Relaxed structures from a DFT study of interstitial H near the interface of amorphous ZrO2 on amorphous SiO2

They can include metastable forms and reference structures, such as a clean host or a free molecule. Learned potentials proposed many of the starting structures, and made any amorphous part.

A periodic cell (HO150Si35Zr40, charge -1), relaxed in HSE06:
226
Lattice="11 0 0 0 11 0 0 0 24.5741" pbc="T T T"
O 5.234 10.228 0.001
O 6.94 3.687 0.091
Si 7.913 2.382 0.2
Zr 8.018 7.351 0.16
Zr 3.273 10.837 0.183
O 0.653 8.805 0.506
O 1.191 3.241 0.551
Zr 4.296 7.671 0.877
O 6.963 1.274 0.961
O 9.243 2.815 1.051
O 1.617 0.311 1.203
Zr 10.585 4.645 1.178
O 6.218 8.02 1.242
O 8.968 8.727 1.436
Zr 10.768 10.474 1.38
O 8.72 5.843 1.503
Zr 7.217 10.087 1.522
O 3.942 0.938 1.862
O 3.35 9.284 1.936
O 8.952 0.157 2.026
Zr 2.17 2.113 2.106
O 0.662 5.871 2.297
O 3.475 6.743 2.472
O 4.167 3.429 2.554
Zr 5.639 2.003 2.718
O 0.123 1.388 2.826
O 7.366 3.056 3.01
O 0.212 9.173 2.982
O 5.8 10.818 2.956
Zr 9.238 1.913 3.137
O 9.827 4.141 3.236
Zr 7.912 5.025 3.259
Zr 1.697 7.708 3.254
O 1.482 3.439 3.443
O 7.526 9.182 3.371
Zr 9.349 8.346 3.46
Zr 3.721 10.484 3.529
Zr 4.065 5.147 3.703
O 6.015 5.58 3.678
O 2.5 1.011 3.934
O 8.209 0.638 4.439
Zr 0.431 5.029 4.352
O 8.408 6.711 4.363
O 10.989 7.165 4.433
O 2.768 8.794 4.539
O 2.256 6.011 4.595
O 5.374 1.703 4.658
Zr 6.683 10.177 4.919
Zr 1.175 2.025 5.107
O 10.051 2.353 5.191
O 4.681 10.23 5.273
O 3.966 3.921 5.351
O 9.335 9.137 5.372
O 7.673 4.482 5.477
O 6.192 8.231 5.548
O 4.525 6.35 5.63
O 0.331 0.206 5.779
O 1.369 3.935 5.833
Zr 6.607 6.276 5.835
O 10.228 5.334 6.027
Zr 9.249 0.368 6.17
Zr 4.184 8.431 6.236
Zr 9.936 7.356 6.271
Zr 4.535 2.244 6.411
Zr 9.12 3.657 6.593
Zr 2.868 5.207 6.632
O 2.504 1.642 6.67
O 7.347 10.7 6.763
O 8.176 6.883 7.125
O 0.527 8.168 7.198
O 8.461 1.874 7.253
Zr 0.893 10.198 7.371
O 2.819 9.705 7.534
O 6.015 2.917 7.63
O 3.332 7.041 7.595
O 4.95 0.621 7.675
O 1.308 5.641 7.94
O 9.902 10.457 7.934
O 0.123 3.073 7.951
O 3.53 3.716 7.971
O 6.023 5.829 8.05
O 5.167 8.842 7.962
Zr 6.858 1.036 8.356
O 8.937 4.358 8.456
Zr 1.93 2.297 8.605
Zr 1.771 7.524 8.825
O 1.019 0.512 8.903
Zr 7.926 6.097 9.039
Zr 4.126 10.403 9.114
Zr 10.961 4.674 9.171
Zr 5.241 4.016 9.338
O 9.937 6.586 9.304
Zr 5.024 7.43 9.384
O 3.435 1.351 9.687
O 6.216 10.461 9.698
O 8.534 1.154 9.784
O 3.313 8.512 9.799
O 0.528 8.991 9.762
O 4.111 5.763 9.942
O 7.033 7.668 9.879
Zr 10.241 10.907 9.977
O 6.135 2.258 10.102
O 1.44 3.545 10.174
O 7.014 4.661 10.235
O 1.265 6.317 10.425
Zr 8.083 2.923 10.737
O 9.93 3.84 10.871
O 9.21 9.323 10.89
Zr 10.533 7.631 10.999
Zr 7.167 9.383 11.118
O 4.104 3.687 11.156
O 10.847 1.122 11.371
O 4.083 10.637 11.4
O 5.208 8.369 11.454
Zr 4.095 1.743 11.649
Zr 2.846 5.341 11.62
O 8.957 6.608 11.871
Zr 0.408 2.952 11.99
Si 4.267 9.355 12.369
O 7.338 10.876 12.371
O 7.909 2.427 12.592
O 0.573 7.293 12.646
O 2.325 1.626 12.653
O 1.754 4.252 12.695
O 5.467 1.615 13.047
O 7.359 8.123 13.134
O 2.859 9.011 13.097
Si 7.021 1.211 13.217
O 3.681 6.281 13.2
H 10.408 4.102 13.259
Si 8.454 6.895 13.359
O 5.259 9.645 13.65
Si 1.683 1.316 14.119
O 0.412 2.356 14.147
O 7.806 5.653 14.171
Si 0.182 7.074 14.191
O 1.247 10.763 14.232
O 9.615 7.518 14.296
Si 6.318 8.633 14.315
Si 2.053 9.366 14.472
Si 4.375 6.206 14.64
O 0.324 5.572 14.736
O 7.428 0.957 14.767
Si 10.873 3.953 14.783
O 5.596 7.284 14.782
O 4.855 4.665 14.858
O 1.08 8.184 14.964
O 9.3 3.744 15.205
O 2.731 1.693 15.253
O 7.227 9.386 15.408
Si 8.187 4.835 15.534
O 3.096 9.611 15.679
Si 7.705 10.867 15.906
O 3.545 6.56 16.016
Si 5.349 3.946 16.229
O 6.944 4.05 16.193
O 0.551 3.711 16.277
O 4.887 2.416 16.405
O 9.245 10.931 16.415
O 8.727 5.893 16.648
Si 3.403 1.873 16.702
O 6.84 0.171 17.234
O 0.393 1.234 17.229
Si 3.374 9.925 17.223
O 3.374 0.494 17.5
Si 0.907 2.776 17.509
O 4.639 4.689 17.485
Si 4.17 6.233 17.485
O 2.513 2.834 17.638
O 4.865 9.492 17.603
Si 10.002 0.55 17.708
O 5.554 7.005 17.784
Si 8.945 5.776 18.236
O 2.379 9.15 18.219
Si 6.143 10.18 18.279
O 9.149 1.704 18.475
O 3.114 6.632 18.632
O 8.884 4.244 18.695
O 10.289 6.534 18.704
O 7.051 8.916 18.725
O 10.235 10.413 18.833
O 0.254 3.204 18.935
Si 6.521 7.409 18.997
O 7.774 6.454 19.073
Si 9.685 3.004 19.288
Si 2.568 7.992 19.331
O 5.829 0.047 19.602
O 1.17 7.713 20.007
Si 10.659 7.219 20.118
O 5.821 7.224 20.433
Si 9.746 10.127 20.352
O 3.577 8.486 20.514
O 9.782 8.525 20.518
O 8.25 10.653 20.638
Si 6.823 0.37 20.827
O 9.441 2.854 20.884
O 7.002 1.959 20.973
O 10.499 6.132 21.313
Si 4.6 7.591 21.402
O 10.713 10.918 21.388
Si 8.119 2.775 21.813
O 3.791 6.283 21.888
O 7.567 4.247 22.161
O 6.117 10.832 22.17
O 5.269 8.4 22.655
Si 0.305 0.371 22.819
O 0.889 1.901 22.761
O 0.984 7.533 22.839
O 5.053 4.256 22.946
Si 10.642 6.576 22.872
O 2.468 4.147 22.966
Si 3.732 5.181 23.09
O 1.597 10.319 23.085
O 8.353 2.016 23.238
O 9.368 7.417 23.333
Si 6.059 9.682 23.273
Si 6.56 4.619 23.382
Si 1.901 2.799 23.676
Si 1.484 8.756 23.736
O 6.729 6.14 23.804
O 10.762 5.35 23.923
O 7.467 9.349 23.982
O 10.357 0.125 24.072
O 3.082 1.787 24.14
O 3.071 8.727 24.079
O 3.783 6.007 24.466

A periodic cell (O150Si35Zr40), relaxed in r2SCAN:
225
Lattice="11 0 0 0 11 0 0 0 24.5741" pbc="T T T"
O 6.947 3.688 0.145
Zr 8.001 7.348 0.114
Zr 3.236 10.837 0.147
Si 7.905 2.364 0.212
O 1.166 3.256 0.519
O 0.618 8.77 0.463
Zr 4.279 7.666 0.824
O 6.952 1.254 0.972
O 9.255 2.787 1.036
O 1.574 0.327 1.185
Zr 10.586 4.654 1.153
O 6.206 8.024 1.226
Zr 10.742 10.442 1.333
O 8.962 8.72 1.404
O 8.703 5.84 1.453
Zr 7.198 10.074 1.501
O 3.938 0.915 1.812
O 3.277 9.25 1.918
O 8.96 0.148 2.033
Zr 2.197 2.151 2.06
O 0.631 5.927 2.273
O 3.466 6.733 2.441
O 4.153 3.401 2.491
Zr 5.639 1.983 2.694
O 0.155 1.47 2.9
O 5.768 10.797 2.945
O 7.36 3.053 2.99
O 0.201 9.184 2.966
Zr 9.231 1.926 3.132
O 9.816 4.16 3.216
Zr 7.878 5.033 3.202
Zr 1.69 7.719 3.209
O 1.537 3.531 3.389
Zr 9.335 8.341 3.444
O 7.502 9.166 3.354
Zr 3.693 10.47 3.506
O 5.973 5.56 3.639
Zr 4.011 5.12 3.654
O 2.538 1.05 3.901
O 8.376 6.693 4.345
O 8.175 0.641 4.425
Zr 0.392 5.06 4.35
O 10.961 7.182 4.449
O 2.735 8.804 4.548
O 2.232 6.028 4.585
O 5.423 1.704 4.66
Zr 6.659 10.179 4.906
Zr 1.14 2.041 5.015
O 10.002 2.379 5.193
O 3.944 3.901 5.323
O 4.651 10.255 5.277
O 9.281 9.146 5.367
O 7.621 4.457 5.475
O 6.172 8.232 5.532
O 4.497 6.344 5.61
O 0.294 0.209 5.675
O 1.337 3.925 5.816
Zr 6.574 6.257 5.803
Zr 9.223 0.374 6.149
O 10.191 5.34 6.057
Zr 4.17 8.436 6.225
Zr 9.901 7.373 6.29
Zr 4.537 2.231 6.387
O 2.478 1.592 6.613
Zr 9.072 3.659 6.607
Zr 2.855 5.214 6.602
O 7.314 10.696 6.778
O 8.123 6.871 7.123
O 0.519 8.199 7.181
O 8.446 1.862 7.273
Zr 0.914 10.234 7.267
O 2.81 9.684 7.532
O 3.338 7.037 7.606
O 4.914 0.617 7.679
O 6.003 2.908 7.675
O 0.087 3.071 7.941
O 3.506 3.714 7.945
O 1.275 5.655 7.898
O 9.914 10.438 7.899
O 5.159 8.857 7.968
O 5.973 5.815 8.075
Zr 6.837 1.013 8.356
Zr 1.925 2.277 8.517
O 8.898 4.319 8.53
Zr 1.754 7.55 8.793
O 1.029 0.488 8.857
Zr 7.884 6.101 9.047
Zr 10.951 4.694 9.141
Zr 4.084 10.422 9.135
O 9.914 6.612 9.254
Zr 5.177 4.04 9.361
Zr 4.993 7.445 9.385
O 3.41 1.39 9.692
O 6.189 10.47 9.719
O 8.512 1.158 9.803
O 3.277 8.534 9.821
O 0.503 8.995 9.802
O 4.035 5.785 9.945
O 7.007 7.675 9.9
Zr 10.242 10.849 9.94
O 1.452 3.523 10.117
O 6.04 2.26 10.208
O 6.96 4.669 10.266
O 1.225 6.316 10.376
Zr 8.075 2.95 10.721
O 9.184 9.302 10.894
O 9.957 3.848 10.956
Zr 10.524 7.603 10.988
Zr 7.141 9.393 11.145
O 4.032 3.759 11.244
O 10.908 1.038 11.365
O 4.095 10.68 11.434
O 5.171 8.376 11.485
Zr 4.214 1.794 11.624
Zr 2.809 5.443 11.671
Zr 0.511 2.886 11.816
O 8.919 6.577 11.837
Si 4.251 9.386 12.397
O 7.34 10.889 12.411
O 7.937 2.45 12.589
O 1.538 4.403 12.619
O 0.625 7.2 12.627
O 2.369 1.748 12.677
O 5.499 1.654 13.119
O 2.803 9.084 13.075
Si 7.056 1.241 13.245
O 7.352 8.118 13.163
O 3.678 6.316 13.287
Si 8.422 6.864 13.327
O 5.245 9.643 13.69
Si 1.742 1.458 14.145
O 7.723 5.64 14.132
O 0.51 2.615 14.196
Si 0.226 7.043 14.172
O 9.635 7.381 14.274
O 1.254 10.911 14.261
Si 6.331 8.658 14.362
Si 2.007 9.457 14.45
O 0.464 5.523 14.748
Si 4.402 6.22 14.712
O 7.508 1.014 14.789
O 9.428 3.843 14.908
O 4.924 4.681 14.901
O 5.607 7.324 14.895
O 1.024 8.254 14.913
Si 0.025 3.987 15.085
O 2.754 1.838 15.31
Si 8.234 4.803 15.431
O 7.304 9.435 15.395
O 3.073 9.648 15.637
Si 7.831 10.904 15.897
O 7.06 3.94 16.122
O 3.515 6.499 16.07
Si 5.451 3.935 16.247
O 9.399 10.991 16.341
O 4.947 2.417 16.477
O 0.443 3.759 16.612
O 8.851 5.782 16.569
Si 3.451 1.897 16.765
Si 3.464 9.927 17.161
O 7.077 0.204 17.293
O 0.505 1.222 17.339
O 5.028 9.643 17.327
O 3.339 0.489 17.507
O 4.823 4.73 17.52
Si 4.115 6.188 17.555
Si 10.064 0.551 17.716
Si 0.987 2.739 17.742
O 2.59 2.879 17.725
O 5.319 7.176 17.953
Si 8.96 5.756 18.18
O 2.589 9.039 18.169
Si 6.234 10.202 18.218
O 9.225 1.727 18.474
O 9.025 4.26 18.735
O 2.972 6.451 18.671
O 10.222 6.638 18.657
O 7.071 8.901 18.711
O 7.641 6.345 18.844
O 10.194 10.369 18.808
Si 6.494 7.418 19.017
O 0.346 3.107 19.178
Si 2.59 7.905 19.32
Si 9.732 2.984 19.375
O 5.798 0.032 19.535
O 1.135 7.824 19.948
Si 10.641 7.267 20.085
Si 9.694 10.127 20.336
O 5.969 7.231 20.53
O 3.634 8.367 20.486
O 9.722 8.527 20.539
O 8.202 10.672 20.61
Si 6.756 0.357 20.795
O 9.379 2.817 20.938
O 6.916 1.948 20.973
O 10.511 6.129 21.242
O 10.67 10.939 21.344
Si 4.66 7.523 21.422
Si 8.034 2.747 21.831
O 3.86 6.193 21.855
O 6.031 10.775 22.113
O 7.503 4.226 22.188
O 0.832 1.9 22.738
O 5.236 8.345 22.716
Si 0.252 0.37 22.786
Si 10.633 6.552 22.814
O 0.972 7.519 22.782
O 2.418 4.136 22.907
O 5.006 4.174 23.044
O 1.545 10.316 23.048
Si 3.702 5.136 23.087
O 8.275 1.971 23.244
O 9.343 7.384 23.269
Si 6.027 9.665 23.261
Si 6.515 4.592 23.431
Si 1.853 2.8 23.637
Si 1.453 8.745 23.689
O 6.654 6.128 23.821
O 10.755 5.329 23.87
O 7.456 9.36 23.943
O 10.294 0.109 24.032
O 3.04 8.734 24.034
O 3.043 1.798 24.113
O 3.694 5.998 24.443
O 5.211 10.218 24.569

A periodic cell (HO300Si70Zr80, charge +1), relaxed in HSE06:
451
Lattice="11 11 0 -11 11 0 0 0 24.5741" pbc="T T T"
Zr -2.966 7.382 0.122
O -3.952 14.694 0.12
O 6.998 14.7 0.095
Zr -2.968 18.372 0.134
Si -2.989 13.381 0.212
Si 7.969 13.393 0.211
Zr -7.733 10.784 0.267
Zr 3.289 10.784 0.258
O 0.744 8.726 0.5
O 0.707 19.729 0.47
O 1.183 3.285 0.579
O 1.204 14.288 0.589
Zr -6.682 7.62 0.929
Zr 4.324 7.611 0.922
O -3.947 12.262 0.956
O 7.022 12.272 0.965
O -1.714 2.831 1.088
O -1.68 13.812 1.1
Zr -0.4 4.679 1.165
O -4.772 8.03 1.246
O 6.234 8.031 1.246
Zr -0.381 15.67 1.182
Zr -0.207 10.359 1.318
O -9.428 11.29 1.302
O 1.599 11.286 1.309
Zr -0.231 21.353 1.295
O -1.987 8.736 1.421
O -1.992 19.743 1.418
O -2.281 5.863 1.494
Zr -3.735 10.103 1.517
Zr 7.255 10.106 1.507
O -2.272 16.859 1.497
O -7.63 9.278 1.949
O 3.396 9.278 1.935
O -7.046 11.897 1.917
O 3.97 11.899 1.907
O -1.947 11.15 2.037
O 9.038 11.163 2.019
Zr -8.788 13.134 2.118
Zr 2.229 13.139 2.115
O 0.642 5.904 2.329
O 0.652 16.909 2.335
O 3.449 6.709 2.516
O -6.811 14.382 2.55
O 3.451 17.714 2.522
O 4.181 14.386 2.557
Zr -5.33 12.971 2.736
Zr 5.665 12.977 2.751
O 0.202 1.558 3.023
O 0.213 9.122 2.987
O -5.165 10.814 2.967
O 5.835 10.819 2.968
O 0.212 12.559 3.003
O -3.608 14.03 3.013
O 7.385 14.039 3.016
O 0.211 20.13 2.973
Zr -1.73 1.923 3.144
Zr -1.72 12.918 3.147
Zr -3.116 5.008 3.191
Zr -3.11 16.002 3.19
O -1.18 4.166 3.251
Zr 1.675 7.672 3.285
O -3.455 9.159 3.348
O 7.547 9.173 3.342
O -1.174 15.167 3.254
Zr 1.679 18.685 3.29
O 1.627 3.551 3.467
Zr -1.651 8.303 3.453
Zr 3.72 10.481 3.547
O 1.626 14.557 3.469
Zr -1.652 19.315 3.454
Zr -7.282 10.481 3.559
Zr 3.984 5.069 3.714
O -5.039 5.513 3.672
Zr 3.975 16.075 3.725
O -5.033 16.508 3.658
O -8.447 12.04 3.987
O 2.568 12.051 3.982
O -2.66 6.67 4.344
O -2.662 17.676 4.338
Zr 0.391 5.027 4.381
O -2.787 11.617 4.427
O 8.221 11.625 4.427
Zr 0.392 16.043 4.382
O -0.059 7.142 4.482
O -0.062 18.154 4.476
O -8.251 8.798 4.563
O 2.742 8.798 4.556
O 2.215 6.012 4.664
O -5.615 12.71 4.681
O 5.383 12.715 4.695
O 2.213 17.021 4.668
Zr -4.3 10.137 4.904
Zr 6.701 10.149 4.902
Zr 1.137 2.028 5.065
Zr 1.147 13.048 5.052
O -0.996 13.379 5.248
O -0.997 2.382 5.258
O -6.299 10.202 5.276
O 4.7 10.201 5.263
O -1.715 9.089 5.369
O -7.091 14.899 5.402
O 3.888 14.899 5.404
O -1.718 20.103 5.369
O -3.391 4.437 5.486
O -4.825 8.21 5.531
O 6.184 8.214 5.522
O -3.383 15.438 5.482
O 4.514 6.316 5.646
Zr -4.438 6.254 5.718
O 0.294 11.212 5.678
Zr -4.427 17.257 5.707
O 4.508 17.313 5.665
O -10.695 11.21 5.781
O 1.287 3.908 5.891
O 1.273 14.923 5.894
O -0.816 5.327 6.08
O -0.822 16.334 6.072
Zr -6.847 8.398 6.233
Zr 4.167 8.4 6.217
Zr -1.77 11.404 6.152
Zr 9.225 11.406 6.167
Zr -1.136 7.342 6.309
Zr -1.14 18.344 6.303
Zr -6.497 13.205 6.411
Zr 4.477 13.21 6.422
Zr -1.968 3.681 6.616
Zr -1.955 14.675 6.615
Zr 2.8 5.188 6.66
O -8.532 12.646 6.709
O 2.437 12.632 6.708
Zr 2.782 16.18 6.678
O -3.659 10.675 6.768
O 7.322 10.702 6.762
O -2.92 6.772 7.131
O -2.922 17.781 7.127
O 0.495 8.126 7.223
Zr 0.931 10.171 7.209
O 0.484 19.091 7.228
Zr -10.132 10.133 7.332
O -2.582 12.864 7.264
O 8.411 12.877 7.27
O 2.84 9.69 7.43
O -8.191 9.72 7.458
O 3.237 7.027 7.577
O -6.081 11.571 7.645
O 4.906 11.574 7.643
O 3.202 18.03 7.574
O -5.034 13.88 7.688
O 5.941 13.885 7.692
O -1.075 10.387 7.84
O 9.854 10.396 7.882
O 3.474 3.711 8.034
O -5.888 8.757 7.993
O 5.138 8.784 7.975
O 3.454 14.694 8.03
O 1.279 5.566 8.074
O 1.272 16.543 8.11
O 0.127 3.045 8.188
O -5.146 5.763 8.23
O 0.101 14.027 8.177
O -5.131 16.773 8.213
Zr -4.185 11.961 8.334
Zr 6.796 11.997 8.337
O -2.117 15.289 8.536
Zr 1.92 2.256 8.593
O -2.113 4.29 8.552
Zr 1.89 13.253 8.639
O 1.067 11.386 8.796
Zr 1.699 7.47 8.867
O -10.021 11.459 8.86
Zr 1.698 18.437 8.903
Zr -3.161 17.042 9.047
Zr -3.17 6.045 9.058
Zr -6.952 10.342 9.071
Zr 4.026 10.383 9.075
Zr -0.108 4.668 9.321
Zr -5.805 14.999 9.329
Zr -0.122 15.646 9.345
O -1.153 6.537 9.362
Zr -6.068 7.365 9.432
Zr 4.968 7.414 9.393
Zr 5.149 15.002 9.367
O -1.169 17.524 9.374
O -4.892 10.443 9.716
O 6.098 10.462 9.719
O -7.602 12.288 9.657
O 3.428 12.335 9.67
O 0.449 19.96 9.72
O -7.78 8.505 9.777
O 3.23 8.513 9.76
O 0.459 8.918 9.81
Zr -0.788 10.745 9.838
O -2.542 12.074 9.764
O 8.467 12.128 9.764
O -4.034 7.623 9.891
O 6.981 7.625 9.908
Zr 10.158 10.834 9.876
O 3.889 5.806 10.042
O 3.831 16.791 10.066
O -4.99 13.195 10.176
O 6.036 13.227 10.176
O -4.06 4.621 10.295
O -4.041 15.592 10.277
O 1.441 14.577 10.435
O 1.455 3.588 10.479
O 1.143 6.258 10.544
O 1.111 17.292 10.607
Zr -2.968 13.852 10.718
Zr 8.015 13.9 10.721
O -1.872 9.26 10.832
O 9.095 9.307 10.786
O -1.099 3.737 10.994
O -1.142 14.731 11.004
Zr -0.565 18.686 11.028
Zr -0.55 7.608 11.069
Zr -3.897 9.351 11.111
Zr 7.078 9.384 11.121
O -6.944 14.646 11.125
O -0.096 11.979 11.161
O 4.041 14.656 11.18
O -0.219 0.954 11.374
O -5.846 8.338 11.42
O 5.147 8.344 11.423
O 3.909 10.597 11.415
Zr 2.74 5.15 11.487
O -7.09 10.588 11.458
Zr -6.732 12.673 11.523
Zr 4.21 12.685 11.595
Zr 2.641 16.095 11.603
Zr 0.318 2.7 11.997
O -2.082 6.572 11.963
Zr 0.282 13.663 12.035
O -2.015 17.68 12.063
Si 4.198 9.306 12.339
O -3.657 10.847 12.334
O 7.377 10.889 12.331
Si -6.774 9.288 12.362
O 2.386 12.877 12.55
O -8.603 12.949 12.557
O -3.075 13.369 12.588
O 7.953 13.416 12.596
O 0.402 18.896 12.707
O 0.44 7.448 12.761
O -3.735 8.13 13.113
O 7.265 8.229 13.15
O 2.917 8.704 13.118
O -5.515 12.571 13.051
O 5.509 12.596 13.062
O 1.043 15.386 13.137
O 3.477 5.901 13.173
O -8.011 8.638 13.188
Si -3.96 12.154 13.218
Si 7.064 12.196 13.215
O 3.502 16.885 13.215
Si -2.634 6.936 13.413
O 0.75 4.069 13.46
Si -2.581 18.105 13.488
O -5.76 9.688 13.597
O 5.21 9.748 13.563
O 0.276 12.937 13.897
O 0.371 1.601 14.042
O 1.727 10.781 14.041
Si -8.977 12.39 14.03
Si 1.77 12.369 13.996
O -3.305 5.719 14.236
O -8.73 10.847 14.184
Si 0.054 7.397 14.317
Si -4.798 8.6 14.296
Si 6.173 8.696 14.31
Si 0.094 18.658 14.259
H -0.177 0.877 14.361
O -1.545 7.664 14.371
O -1.331 15.238 14.403
O -3.256 16.935 14.364
O -1.504 18.869 14.438
Si 4.324 6.069 14.54
Si 2.214 9.326 14.457
O -5.592 7.241 14.59
O 5.348 7.348 14.599
Si -8.585 9.301 14.559
Si 0.264 15.627 14.577
Si 4.321 17.017 14.595
O 7.512 11.922 14.748
O -5.901 15.656 14.748
O -3.564 11.873 14.755
O 0.466 17.208 14.825
O -1.486 4.017 14.905
Si 0.098 4.434 14.909
O 4.964 15.549 14.872
O 0.947 8.524 15.029
O 0.986 19.748 15.044
O 0.328 6.013 15.078
O 2.715 12.968 15.133
O -8.206 13.212 15.144
Si -2.557 15.815 15.308
O -3.904 9.313 15.435
Si -2.777 4.808 15.481
O 7.079 9.413 15.451
O 3.285 9.409 15.651
O -7.586 9.192 15.817
O 3.463 6.291 15.914
Si -3.381 10.794 15.922
Si 7.756 10.848 15.912
O -3.74 14.853 15.885
O 0.705 14.92 15.958
O 3.519 17.351 15.982
O 7.073 14.834 16.086
Si -5.35 14.956 16.104
O 0.674 3.755 16.249
O 9.344 10.923 16.335
Si 5.454 14.847 16.256
O -5.976 13.492 16.399
O -1.866 10.885 16.494
O 4.834 13.368 16.52
Si 3.279 12.92 16.642
Si -7.492 12.992 16.586
O -1.825 16.449 16.597
O -2.28 5.79 16.666
O -7.649 11.47 17.04
O 0.184 12.494 16.993
O 0.448 1.278 17.166
Si 3.369 9.93 17.17
O -4.313 11.168 17.18
Si -7.593 9.893 17.271
O 7.063 11.252 17.302
O 2.957 11.475 17.262
Si 0.803 13.988 17.271
Si 4.152 6.173 17.384
O -5.907 15.845 17.356
Si 4.255 17.224 17.432
Si 1.004 2.795 17.494
O 4.869 15.719 17.502
O -5.414 7.134 17.617
O 4.896 9.931 17.573
O 2.393 13.913 17.562
O 2.615 2.817 17.654
O 5.163 7.382 17.746
Si 10.064 11.568 17.664
Si -1.063 11.689 17.654
O -6.237 9.6 18.042
O 2.511 8.979 18.134
Si -2.149 16.729 18.146
O -8.699 9.217 18.233
O -3.506 17.534 18.227
Si -2.077 5.771 18.261
Si 6.205 10.369 18.327
Si -4.833 10.263 18.391
O 9.239 12.741 18.437
O -1.942 12.824 18.436
O 3.021 6.354 18.529
O 0.046 14.523 18.608
O 3.207 17.691 18.564
O -0.736 6.559 18.677
O -3.901 8.982 18.722
O -2.096 4.26 18.787
Si 6.382 7.494 18.8
O 6.949 9.005 18.779
O 10.289 10.437 18.796
O -0.631 10.643 18.812
O -0.959 17.6 18.76
O 0.322 3.251 18.889
Si -4.498 7.48 18.904
O -3.281 6.475 19.018
O -2.394 15.36 18.955
Si 2.645 7.792 19.225
Si -1.405 14.131 19.244
Si -1.236 3.021 19.293
Si 2.545 18.993 19.287
O 5.919 11.245 19.636
O -5.002 11.202 19.672
O 1.139 18.568 19.864
O 1.252 7.623 19.954
Si -0.291 7.247 20.068
Si -0.389 18.225 20.118
O 5.973 7.048 20.307
O -5.273 7.279 20.298
Si -1.101 10.226 20.308
Si 9.828 10.18 20.334
O 3.719 8.277 20.352
O -1.085 8.619 20.404
O -7.542 8.479 20.55
O 8.349 10.747 20.625
O -1.159 19.585 20.551
O -2.585 10.746 20.663
O -1.419 2.848 20.898
Si -4.001 11.473 20.892
Si 6.932 11.477 20.861
O -1.399 13.896 20.859
O -3.838 13.06 21.03
O 7.118 13.059 21.021
O -0.517 6.191 21.286
Si 4.765 7.483 21.302
O 10.847 10.946 21.342
O -0.533 17.143 21.32
Si -6.418 7.634 21.361
O -0.095 10.927 21.369
Si -2.733 2.83 21.846
Si -2.693 13.85 21.844
O 3.962 6.22 21.905
O 3.857 17.306 21.93
O -3.269 4.305 22.207
O -4.721 10.93 22.22
O 6.232 10.906 22.187
O -3.257 15.311 22.223
O 5.395 8.432 22.477
O -5.687 8.496 22.545
O 0.975 1.889 22.797
Si -0.338 6.614 22.843
O 1.029 7.54 22.788
Si -10.606 11.36 22.8
Si 0.421 11.359 22.825
O 0.985 12.893 22.814
O 1.028 18.529 22.774
O 5.152 15.257 22.897
Si -0.329 17.59 22.865
O 2.568 4.114 23.001
O 2.561 15.131 23.006
O -5.83 15.187 22.964
Si 3.856 5.126 23.108
O -9.318 10.304 23.116
O 1.712 10.307 23.149
Si 3.828 16.171 23.097
Si 6.095 9.7 23.218
O -1.59 7.48 23.324
Si -4.92 9.738 23.254
O -2.471 13.069 23.264
O 8.473 13.051 23.267
Si -4.356 4.632 23.372
Si -4.338 15.611 23.4
O -1.583 18.448 23.351
Si 1.94 2.811 23.737
Si 1.578 8.705 23.723
Si 1.955 13.82 23.742
Si 1.557 19.711 23.704
O -4.236 6.16 23.791
O -4.248 17.145 23.811
O -0.224 5.394 23.913
O -0.195 16.376 23.933
O -3.534 9.361 24.007
O 7.479 9.354 23.987
O -0.574 11.06 24.033
O 10.405 11.068 24.013
O 3.156 8.644 24.084
O -7.871 8.661 24.099
O -7.936 12.806 24.339
O 3.082 12.813 24.335
O 3.885 5.943 24.494
O 5.234 10.241 24.501
O -5.772 10.284 24.537
O 3.889 16.953 24.504
